Relaxed structures: amorphous As50P8Te42

A learned potential made each cell by melting and quenching, and DFT then relaxed it at 0 K.

A cell of the glass, with its volume free (As50P8Te42), relaxed in r2SCAN+rVV10:
100
Lattice="14.4482 0 0 0 14.4482 0 0 0 14.4482" pbc="T T T"
P 10.747 12.224 0.127
As 10.453 8.789 0.292
Te 10.828 5.381 0.79
Te 7.92 3.109 0.886
As 10.701 1.456 1.154
As 2.064 6.277 1.279
As 2.794 11.26 1.345
As 9.471 10.761 1.509
Te 5.691 1.514 1.625
As 6.906 5.47 1.582
Te 4.335 7.769 1.7
Te 12.487 7.99 1.731
As 3.367 4.248 1.78
As 0.672 12.403 1.815
As 12.328 14.221 2.113
As 0.86 2.054 2.33
As 11.737 3.391 2.338
Te 2.806 0.226 2.368
Te 13.427 10.534 2.787
Te 8.305 13.957 2.778
Te 7.127 8.949 2.963
P 5.156 5.057 3.109
Te 8.748 5.836 3.497
Te 0.138 5.365 3.592
As 3.151 10.446 3.7
As 2.053 3.599 3.814
As 9.736 3.383 3.892
Te 10.77 13.127 3.936
Te 13.59 1.1 4.059
Te 5.707 2.821 4.11
Te 0.926 9.155 4.352
Te 6.764 12.185 4.358
As 11.129 7.28 4.922
As 10.038 9.59 5.013
Te 3.295 0.181 5.106
Te 1.915 12.184 5.313
As 6.681 8.22 5.435
Te 11.097 3.949 6.096
P 13.005 8.152 6.121
As 14.3 5.388 6.188
As 7.297 14.073 6.193
As 12.007 10.291 6.441
Te 3.91 5.588 6.598
As 1.703 6.978 6.624
P 8.667 8.745 6.68
Te 5.545 10.326 6.71
As 0.746 3.146 6.783
As 10.021 6.385 7.002
Te 11.967 0.937 7.348
Te 7.232 4.258 7.371
Te 9.105 12.651 7.446
As 2.926 3.622 7.924
As 13.441 13.204 7.993
Te 5.309 14.195 8.003
As 7.767 10.424 8.118
As 12.147 7.207 8.159
Te 0.655 10.359 8.417
As 8.204 1.949 8.541
As 11.182 9.451 8.629
Te 1.29 14.31 8.749
P 0.982 6.873 8.826
As 14.067 3.756 8.927
P 6.316 4.852 9.648
Te 10.625 1.446 9.727
As 1.708 4.872 9.737
Te 2.407 8.671 9.841
As 7.017 14.255 10.003
As 13.111 10.068 10.093
Te 4.676 11.205 10.11
Te 12.412 12.609 10.325
P 7.846 6.302 10.396
Te 0.134 1.688 10.471
P 7.366 3.05 10.452
As 10.797 4.491 10.557
Te 6.433 8.479 10.726
Te 3.688 1.862 11.123
Te 10.803 7.12 11.285
As 9.651 10.77 11.623
As 6.428 12.298 11.56
As 6.212 1.395 11.729
As 3.042 13.772 11.867
As 9.011 3.555 12.032
As 12.613 3.506 12.07
Te 13.468 6.936 12.225
As 4.024 6.973 12.16
Te 1.288 11.065 12.464
As 7.935 5.729 12.642
As 8.2 9.069 12.713
Te 5.425 4.915 13.091
As 8.86 12.613 13.147
Te 1.927 5.665 13.184
Te 11.94 1.253 13.274
As 11.597 10.448 13.265
Te 1.358 0.403 13.582
Te 5.015 13.332 13.557
As 4.256 8.927 13.79
As 13.146 4.981 13.923
As 14.261 12.685 13.929
As 7.473 10.887 14.347
As 1.881 9.387 14.426

A cell of the glass, with its volume free (As50P8Te42), relaxed in r2SCAN+rVV10:
100
Lattice="14.3865 0 0 0 14.3865 0 0 0 14.3865" pbc="T T T"
Te 3.567 1.858 0.242
As 13.844 3.561 0.241
Te 4.334 5.914 0.358
As 6.917 5.689 0.751
Te 10.021 7.7 0.85
As 6.925 1.904 1.156
Te 13.245 14.27 1.347
As 9.465 1.998 1.364
Te 5.206 12.197 1.414
P 0.915 6.555 1.488
Te 0.848 11.144 1.499
Te 4.478 8.27 2.239
Te 12.448 4.272 2.357
As 13.082 6.849 2.395
Te 2.696 13.014 2.434
As 6.547 3.646 2.935
As 1.903 8.198 2.896
Te 9.072 12.244 2.882
As 6.778 13.663 2.973
Te 9.17 3.897 3.265
Te 11.687 10.177 3.382
Te 9.78 0.507 3.52
As 2.552 3.38 3.663
Te 7.756 7.464 3.67
As 3.974 1.246 4.014
Te 0.177 2.332 4.12
As 1.784 6.363 4.567
P 5.82 2.456 4.821
Te 10.214 6.696 4.895
Te 4.286 10.449 4.946
Te 13.6 6.781 4.988
Te 7.916 9.846 5.139
Te 12.897 12.574 5.181
As 1.127 0.163 5.303
As 10.52 9.363 5.519
Te 6.189 13.211 5.591
As 4.59 7.95 5.836
As 5.022 4.362 5.965
As 0.987 9.604 6.011
As 2.703 3.548 6.125
As 7.324 1.159 6.185
As 11.907 1.616 6.159
As 3.173 1.095 6.361
As 2.291 7.571 6.661
As 13.716 0.074 7.013
Te 2.572 11.472 6.997
Te 10.844 11.976 6.968
As 8.097 4.399 7.182
Te 11.913 3.982 7.538
Te 10.195 0.347 7.744
Te 8.023 7.005 7.878
As 13.705 9.516 7.919
As 5.867 3.909 8.248
As 5.807 1.418 8.257
Te 5.345 7.601 8.335
As 0.383 2.321 8.621
Te 5.586 11.886 8.747
As 9.663 3.34 8.824
Te 2.054 4.421 9.007
Te 0.225 11.668 9.058
Te 8.912 10.547 9.282
Te 1.79 0.256 9.59
Te 11.144 6.827 9.714
Te 0.433 7.862 9.683
As 7.869 12.917 9.761
As 2.375 9.518 10.246
As 12.976 2.581 10.378
As 11.339 10.41 10.395
As 9.355 5.209 10.541
Te 7.202 1.866 10.561
As 12.181 12.787 10.715
Te 3.739 1.892 10.796
As 13.558 4.971 10.969
As 4.856 11.48 11.262
As 5.698 9.134 11.578
Te 10.2 14.308 11.607
Te 1.653 4.749 11.75
As 3.569 7.816 11.719
As 7.08 12.346 12.035
P 13.801 10.031 12.081
Te 14.319 1.193 12.206
P 1.555 10.524 12.24
As 10.251 9.891 12.56
As 4.086 0.084 12.722
As 6.578 0.311 12.66
Te 10.279 4.159 12.832
P 13.005 11.982 12.81
As 4.645 3.679 13.115
As 12.634 5.27 13.246
P 11.543 7.988 13.196
As 8.095 7.196 13.495
As 7.055 3.623 13.738
As 2.439 8.864 13.677
P 0.558 7.375 13.83
As 12.391 1.692 13.979
P 13.386 8.976 14.024
Te 6.65 9.326 14.027
As 0.379 13.049 14.008
Te 9.613 13.357 14.24
As 11.299 11.341 14.291

A cell of the glass, with its volume free (As50P8Te42), relaxed in r2SCAN+rVV10:
100
Lattice="14.3257 0 0 0 14.3257 0 0 0 14.3257" pbc="T T T"
Te 4.581 3.018 0.069
As 8.909 10.399 0.328
As 10.284 3.303 0.679
Te 0.639 14.031 0.723
Te 5.662 13.344 0.92
As 8.261 13.824 1.195
Te 7.202 5.646 1.457
As 9.853 5.636 1.492
As 2.592 2.828 1.747
Te 6.665 10.159 1.74
Te 7.975 1.973 2.028
Te 1.401 6.39 1.967
Te 2.756 10.568 1.964
Te 11.931 12.636 1.989
As 0.317 9.682 2.488
As 13.978 3.002 2.603
As 2.757 0.54 2.748
Te 11.463 2.118 2.761
Te 11.547 8.727 2.899
Te 7.226 7.859 3.241
As 0.381 0.725 3.498
As 3.204 7.506 3.47
P 10.72 11.014 3.589
Te 5.087 3.875 3.668
As 10.624 5.212 3.811
As 14.263 11.682 3.902
As 0.836 7.857 4.109
As 13.986 4.598 4.583
Te 7.954 13.836 4.639
As 8.634 4.016 4.746
Te 4.285 1.46 4.795
As 10.18 7.432 4.837
As 4.919 11.143 4.876
As 3.807 5.672 5.178
As 12.329 11.061 5.325
Te 8.314 9.945 5.603
P 1.802 4.597 5.758
P 0.502 1.445 5.936
As 12.962 2.811 5.913
As 3.25 12.688 5.86
Te 11.875 13.584 5.989
Te 1.277 10.951 6.133
As 7.148 1.505 6.219
Te 7.595 5.977 6.244
As 6.838 12.028 6.214
As 4.45 9.213 6.4
Te 9.704 2.373 6.676
Te 11.962 6.85 6.743
As 2.208 2.632 7.093
As 14.163 14.038 7.377
P 1.209 5.745 7.573
Te 6.687 8.957 7.818
As 4.125 12.366 8.152
As 13.009 3.518 8.261
As 3.493 6.247 8.33
As 7.089 4.425 8.41
As 3.088 10.098 8.375
Te 6.608 0.339 8.497
As 10.067 7.194 8.59
P 0.914 3.862 8.708
As 9.575 4.153 8.666
Te 13.838 8.915 8.813
Te 2.737 0.198 9.003
As 12.956 1.15 9.082
Te 10.493 9.871 9.231
Te 8.259 11.691 9.153
Te 4.078 4.042 9.49
Te 10.025 13.876 9.628
P 13.564 6.75 10.086
Te 12.412 12.309 10.095
Te 7.223 6.339 10.252
As 6.987 2.252 10.426
Te 4.76 9.319 10.368
As 2.884 7.47 10.46
Te 0.713 10.649 10.613
As 9.414 2.651 10.669
As 11.294 6.522 10.668
As 0.138 1.654 11.056
As 1.504 13.736 11.186
As 5.221 13.552 11.481
As 11.08 8.682 11.882
As 3.909 5.855 12.026
As 0.338 7.466 12.109
Te 8.232 4.502 12.195
Te 12.278 1.154 12.546
As 6.668 0.955 12.574
As 8.219 11.748 12.636
As 13.318 13.041 12.563
P 3.105 1.919 12.66
Te 1.467 5.155 12.781
P 3.27 14.052 12.819
Te 8.751 8.258 13.036
As 5.785 11.757 13.097
As 8.815 14.105 13.129
Te 12.516 4.35 13.67
Te 2.694 9.775 13.659
Te 4.643 7.787 13.793
Te 12.658 7.173 13.884
Te 11.908 11.233 13.876
As 1.164 2.119 14.089

A cell of the glass, with its volume free (As50P8Te42), relaxed in r2SCAN+rVV10:
100
Lattice="14.3843 0 0 0 14.3843 0 0 0 14.3843" pbc="T T T"
Te 9.523 6.977 0.194
Te 11.742 12.414 0.167
As 9.617 0.945 0.253
As 3.271 2.181 0.327
As 0.859 2.795 0.332
Te 5.137 10.101 0.586
Te 5.05 5.387 0.798
Te 3.067 12.618 0.936
Te 11.936 4.005 1.419
As 1.512 4.908 1.499
As 7.984 3.773 1.825
Te 13.451 13.476 2.103
As 3.595 3.758 2.286
Te 6.672 8.219 2.259
As 10.003 2.369 2.365
As 3.369 8.988 2.424
Te 10.447 9.047 2.543
As 1.833 10.96 2.604
Te 7.84 0.134 2.819
As 6.261 11.439 2.832
As 12.828 9.982 2.957
As 6.463 2.344 3.13
As 4.611 13.302 3.066
As 13.748 7.712 3.347
As 11.453 14.255 3.62
Te 0.247 4.437 3.758
As 10.588 6.039 3.877
As 5.175 9.554 4.073
As 6.944 5.725 4.506
Te 1.483 8.355 4.801
Te 3.026 12.028 4.764
Te 10.413 12.222 5.018
Te 10.31 3.61 5.066
Te 2.541 5.583 5.105
P 12.419 6.946 5.137
As 9.114 9.021 5.104
As 7.251 3.342 5.329
As 12.597 10.74 5.313
Te 6.89 12.909 5.267
Te 12.737 1.096 5.578
As 8.974 6.561 5.694
P 11.37 8.769 5.875
As 0.334 13.619 5.86
Te 1.644 1.485 6.038
Te 4.35 0.665 6.288
Te 5.269 6.654 6.316
Te 4.738 3.546 6.539
As 6.313 11.565 7.572
Te 8.537 10.175 7.686
Te 4.241 9.891 7.796
Te 14.011 8.851 8.111
Te 11.162 5.664 8.19
As 11.442 8.437 8.22
As 0.372 12.882 8.289
Te 9.025 0.046 8.381
Te 12.032 12.625 8.455
Te 13.732 4.848 8.742
Te 7.291 3.54 8.814
As 7.264 7.445 8.809
As 3.303 13.27 8.878
As 0.101 0.741 9.271
As 11.01 1.606 9.292
As 2.562 1.153 9.595
Te 2.742 4.797 9.616
As 2.579 7.478 9.589
As 5.92 9.34 9.831
As 5.915 13.504 9.785
As 6.192 5.583 10.172
P 8.918 7.762 10.573
As 0 9.816 10.601
Te 9.465 3.32 10.653
As 9.236 11.678 10.665
P 8.287 13.811 10.683
As 0.562 7.474 11.055
P 2.863 12.47 11.091
As 11.721 12.478 11.051
As 13.142 3.79 11.191
As 10.649 0.367 11.358
Te 5.287 1.284 11.407
P 8.098 5.912 11.541
Te 4.272 8.059 11.478
Te 11.975 9.362 11.598
Te 5.206 11.878 11.698
Te 14.186 14.111 11.654
As 2.682 0.297 11.928
P 7.583 8.83 11.988
As 0.958 3.099 12.246
As 2.463 5.022 12.226
As 12.17 5.848 12.163
As 4.415 3.802 13.124
Te 8.755 10.788 13.119
P 7.345 7.054 13.299
Te 11.82 1.759 13.352
As 1.446 7.778 13.364
As 10.542 4.636 13.628
Te 0.741 10.37 13.743
Te 6.296 0.46 13.922
As 7.907 2.59 13.959
As 12.589 9.843 14.164
Te 13.626 6.576 14.262

A cell of the glass, with its volume free (As50P8Te42), relaxed in r2SCAN+rVV10:
100
Lattice="14.4432 0 0 0 14.4432 0 0 0 14.4432" pbc="T T T"
As 13.115 4.445 0.008
As 13.322 6.932 0.078
As 10.985 1.383 0.192
Te 11.599 9.798 0.197
P 2.179 5.001 0.388
Te 5.9 4.626 0.576
As 8.564 1.392 0.882
As 4.97 1.103 1.045
As 4.832 13.053 1.286
As 10.231 12.409 1.422
As 1.176 13.27 1.412
Te 1.238 10.371 1.531
P 11.876 14.104 1.515
Te 0.927 1.99 1.64
Te 7.995 7.314 1.767
Te 0.801 6.509 1.872
As 13.128 10.837 2.15
Te 10.852 4.61 2.323
As 3.961 4.388 2.369
As 3.332 2.009 2.699
Te 8.544 13.96 2.732
As 5.459 7.493 2.833
As 5.967 9.883 3.299
As 8.441 5.22 3.399
Te 4.035 13.245 3.726
Te 13.253 8.976 4.012
Te 9.59 9.294 3.961
Te 3.647 10.455 4.364
As 5.413 4.058 4.528
Te 0.139 0.47 4.619
As 11.787 5.623 4.578
Te 2.748 7.423 4.574
As 11.257 1.636 4.676
P 6.254 6.246 4.719
Te 8.681 2.23 4.948
Te 11.495 12.417 5.276
As 14.133 12.438 5.333
As 7.362 9.599 5.358
As 9.514 6.094 5.514
P 14.294 3.641 5.567
P 12.102 3.589 5.721
As 3.269 4.177 5.829
As 11.412 9.85 5.799
Te 7.359 12.11 6.249
As 2.984 1.718 6.346
Te 4.848 7.273 6.541
As 0.522 1.779 6.905
As 8.993 4 6.88
As 0.348 5.604 6.901
Te 11.371 0.891 7.233
Te 2.495 12.771 7.513
P 11.162 3.416 7.705
Te 12.428 6.488 7.732
As 14.328 12.955 7.744
As 4.79 4.467 7.763
Te 1.393 9.053 7.831
Te 6.176 1.013 8.063
Te 7.582 7.201 8.145
Te 5.736 10.9 8.177
P 4.079 2.187 8.377
Te 13.622 10.508 8.569
Te 9.68 9.667 8.734
As 1.253 4.207 8.8
Te 3.232 5.765 9.495
Te 8.696 13.764 9.602
Te 10.879 11.985 9.903
Te 3.013 9.551 10.036
As 2.817 12.267 10.04
As 5.257 12.849 9.971
As 9.578 6.475 10.273
As 13.394 6.607 10.267
As 6.389 8.062 10.309
As 7.608 10.226 10.409
As 2.896 2.134 10.479
Te 8.676 3.973 10.527
Te 0.921 0.375 10.586
Te 13.16 2.198 10.909
As 0.092 4.503 10.919
As 8.733 0.91 11.717
Te 4.852 0.853 11.798
As 11.539 6.635 11.914
As 7.992 7.154 12.031
Te 5.369 11.115 12.111
Te 13.039 10.019 12.294
As 9.045 9.36 12.408
As 11.635 4.226 12.468
Te 4.677 4.484 12.512
As 10.896 0.055 12.554
As 0.235 7.944 12.642
As 2.749 6.218 12.918
Te 9.109 4.017 13.281
As 1.831 9.736 13.373
As 9.464 12.619 13.485
As 7.612 14.218 13.678
P 3.329 0.993 13.782
As 0.858 3.404 13.765
Te 3.922 8.249 14.079
As 2.874 13.139 14.075
Te 7.401 10.202 14.186
Te 13.585 13.496 14.197

A cell of the glass, with its volume free (As50P8Te42), relaxed in r2SCAN+rVV10:
100
Lattice="14.4492 0 0 0 14.4492 0 0 0 14.4492" pbc="T T T"
As 5.451 13.731 0.13
As 13.969 3.805 0.199
P 12.961 7.199 0.422
Te 7.59 6.264 0.495
As 11.856 5.069 0.655
As 8.896 11.492 0.687
Te 13.568 0.024 0.782
Te 9.401 1.031 0.842
As 1.357 12.948 0.859
As 3.906 1.128 0.986
As 14.372 10.909 0.966
Te 4.126 11.221 1.026
As 6.872 8.673 1.272
As 1.525 9.081 1.557
P 14.34 7.439 2.118
As 3.655 5.635 2.293
Te 10.761 11.111 2.469
Te 0.618 3.976 2.603
Te 7.255 0.424 2.701
Te 4.798 8.009 2.741
As 5.636 4.241 2.843
As 8.882 3.916 3.051
Te 11.504 4.446 3.183
As 13.184 0.712 3.292
Te 9.142 7.435 3.366
As 1.059 1.524 3.693
As 13.383 8.807 3.756
Te 7.343 11.494 3.775
As 1.224 9.78 3.968
Te 4.494 2.235 4.221
As 8.817 1.793 4.414
Te 4.71 11.896 4.363
As 13.372 12.956 4.516
Te 10.374 13.284 4.684
As 5.986 5.616 4.9
As 8.498 5.412 4.983
As 2.326 7.838 5.06
Te 7.832 9.152 5.245
Te 1.64 13.213 5.263
Te 13.278 6.796 5.521
Te 2.282 4.493 5.826
As 10.709 9.68 5.783
As 0.483 2.574 5.916
P 7.768 2.857 6.214
As 5.505 3.561 6.278
As 4.12 8.848 6.465
Te 12.753 14.363 6.636
As 9.75 11.764 6.736
Te 5.335 13.491 6.654
As 0.743 7.929 6.929
Te 13.106 10.424 7.09
As 2.068 1.294 7.312
As 10.85 3.8 7.546
As 0.796 13.686 7.665
As 10.795 8.234 7.782
As 8.499 7.083 7.852
Te 2.639 10.499 7.897
As 7.042 1.519 7.976
As 1.667 5.866 7.999
Te 4.181 6.763 8.081
As 11.702 12.295 8.192
Te 6.615 11.775 8.342
Te 12.869 5.178 8.533
Te 9.089 0.056 8.587
As 9.216 5 9.039
Te 11.279 1.764 9.222
As 10.134 9.903 9.525
Te 1.904 2.699 9.553
Te 6.979 3.661 9.559
As 7.999 8.547 9.785
Te 4.47 10.75 9.902
Te 13.738 3.073 10.466
P 0.431 11.214 10.686
Te 12.066 8.816 10.924
As 1.186 13.44 10.944
As 4.989 0.244 11.229
As 10.252 5.543 11.295
Te 13.336 0.059 11.533
Te 0.6 6.349 11.507
Te 2.653 8.201 11.678
As 8.744 7.463 11.848
As 12.886 11.069 12.034
Te 8.499 13.281 11.972
As 4.025 2.366 12.119
Te 6.963 10.742 12.247
P 1.659 10.399 12.342
Te 6.426 6.356 12.394
Te 9.011 3.708 12.64
P 4.233 12.961 12.742
As 6.869 0.721 12.754
Te 11.296 2.202 13.027
P 2.172 13.643 13.136
P 14.283 9.759 13.406
As 2.219 1.498 13.628
As 5.343 9.472 13.91
As 0.507 6.073 14.131
As 10.211 13.283 14.06
Te 3.632 4.933 14.2
As 5.308 2.865 14.303
Te 10.626 9.616 14.428
